Relaxed structures from a DFT study of Ru substituting for Si at the (112)[1-10] symmetric tilt grain boundary in C11b MoSi2

They can include metastable forms and reference structures, such as a clean host or a free molecule. Learned potentials proposed many of the starting structures, and made any amorphous part.

A bicrystal and its third vector (Mo56RuSi111), relaxed in r2SCAN:
168
Lattice="9.056 0 0 4.528 9.0347 0 0 0 28.2075" pbc="T T T"
Mo 1.132 0.516 0
Mo 5.66 0.516 0
Mo 5.66 5.034 0
Mo 10.188 5.034 0
Si 3.396 4.015 1.13
Si 7.924 4.015 1.13
Si 7.923 8.533 1.131
Si 12.452 8.533 1.131
Si 5.66 2.735 1.344
Si 10.188 2.734 1.344
Si 5.66 7.252 1.343
Si 10.188 7.252 1.343
Mo 3.395 1.693 2.2
Mo 7.924 1.693 2.2
Mo 3.396 6.21 2.2
Mo 7.923 6.211 2.2
Si 1.131 0.559 2.749
Si 5.659 0.558 2.746
Si 5.659 5.076 2.748
Si 10.187 5.075 2.746
Si 3.396 3.955 3.555
Si 7.923 3.955 3.555
Si 7.923 8.474 3.557
Si 12.452 8.473 3.557
Mo 5.659 2.819 4.087
Mo 10.187 2.819 4.089
Mo 5.659 7.336 4.09
Mo 10.187 7.337 4.088
Si 3.395 1.699 4.744
Si 7.924 1.699 4.744
Si 3.395 6.217 4.742
Si 7.923 6.217 4.742
Si 5.659 0.549 5.412
Si 1.131 0.551 5.424
Si 5.659 5.067 5.414
Si 10.187 5.069 5.409
Mo 3.396 3.949 6.085
Mo 7.923 3.949 6.085
Mo 7.921 8.469 6.086
Mo 12.453 8.469 6.086
Si 5.659 2.828 6.702
Si 10.187 2.831 6.704
Si 5.659 7.348 6.702
Si 10.187 7.347 6.703
Si 3.395 1.678 7.396
Si 7.923 1.678 7.396
Si 3.394 6.203 7.398
Si 7.924 6.204 7.398
Mo 1.131 0.56 8.03
Mo 5.659 0.558 8.009
Mo 5.659 5.073 8.008
Mo 10.187 5.08 7.995
Si 3.398 3.963 8.685
Si 7.92 3.963 8.685
Si 7.918 8.48 8.702
Si 12.456 8.48 8.702
Si 10.187 2.806 9.33
Si 5.659 7.335 9.332
Si 5.659 2.808 9.358
Si 10.187 7.322 9.353
Mo 3.39 1.685 10.007
Mo 7.927 1.685 10.007
Mo 3.397 6.214 9.999
Mo 7.921 6.214 9.999
Si 5.659 0.541 10.54
Si 10.187 5.063 10.533
Si 5.659 5.084 10.565
Si 1.131 0.559 10.679
Si 3.391 3.946 11.331
Si 7.926 3.946 11.331
Si 7.906 8.467 11.361
Si 12.467 8.466 11.361
Mo 5.659 2.802 11.878
Mo 10.187 2.889 11.863
Mo 5.659 7.26 11.887
Mo 10.187 7.331 11.904
Si 3.32 1.714 12.701
Si 7.996 1.715 12.7
Si 3.362 6.255 12.746
Si 7.955 6.255 12.746
Si 5.658 0.509 12.951
Si 5.659 4.969 12.971
Si 10.186 5.029 12.967
Ru 1.131 1.523 14.104
Mo 3.335 3.962 14.104
Mo 7.982 3.962 14.104
Si 5.657 8.265 14.103
Mo 8.043 8.465 14.103
Mo 12.328 8.465 14.103
Si 5.659 4.969 15.236
Si 10.187 5.029 15.241
Si 5.658 0.509 15.257
Si 3.32 1.715 15.506
Si 7.997 1.715 15.507
Si 3.362 6.255 15.462
Si 7.955 6.255 15.461
Mo 5.659 2.802 16.329
Mo 10.187 2.889 16.344
Mo 5.659 7.26 16.32
Mo 10.187 7.331 16.303
Si 7.906 8.467 16.846
Si 12.468 8.466 16.846
Si 3.391 3.946 16.876
Si 7.926 3.946 16.876
Si 1.131 0.559 17.529
Si 5.659 5.085 17.642
Si 5.659 0.541 17.667
Si 10.187 5.063 17.675
Mo 3.39 1.685 18.2
Mo 7.928 1.685 18.2
Mo 3.397 6.214 18.208
Mo 7.921 6.214 18.208
Si 5.659 2.808 18.849
Si 10.187 2.806 18.877
Si 5.659 7.335 18.876
Si 10.187 7.322 18.854
Si 3.398 3.963 19.523
Si 7.92 3.963 19.523
Si 7.919 8.48 19.505
Si 12.456 8.48 19.505
Mo 1.131 0.56 20.177
Mo 5.659 0.558 20.198
Mo 5.659 5.073 20.199
Mo 10.187 5.08 20.212
Si 3.395 1.678 20.811
Si 7.923 1.678 20.811
Si 3.394 6.203 20.809
Si 7.924 6.204 20.809
Si 5.659 2.828 21.505
Si 10.187 2.831 21.504
Si 5.659 7.348 21.506
Si 10.187 7.347 21.504
Mo 3.396 3.949 22.123
Mo 7.923 3.949 22.123
Mo 7.922 8.469 22.121
Mo 12.453 8.469 22.121
Si 5.659 0.549 22.796
Si 1.131 0.551 22.783
Si 5.659 5.067 22.793
Si 10.187 5.069 22.798
Si 3.395 1.699 23.463
Si 7.924 1.699 23.463
Si 3.396 6.217 23.465
Si 7.923 6.217 23.465
Mo 5.66 2.819 24.12
Mo 10.187 2.819 24.119
Mo 5.659 7.337 24.117
Mo 10.187 7.337 24.12
Si 3.396 3.955 24.652
Si 7.923 3.955 24.652
Si 7.923 8.474 24.65
Si 12.452 8.473 24.65
Si 1.132 0.559 25.458
Si 5.66 0.558 25.461
Si 5.66 5.076 25.459
Si 10.188 5.075 25.461
Mo 3.395 1.693 26.007
Mo 7.924 1.693 26.007
Mo 3.396 6.21 26.008
Mo 7.923 6.21 26.008
Si 5.66 2.735 26.864
Si 10.188 2.734 26.863
Si 5.66 7.252 26.864
Si 10.188 7.252 26.864
Si 3.396 4.015 27.077
Si 7.924 4.015 27.077
Si 7.923 8.533 27.076
Si 12.452 8.533 27.076
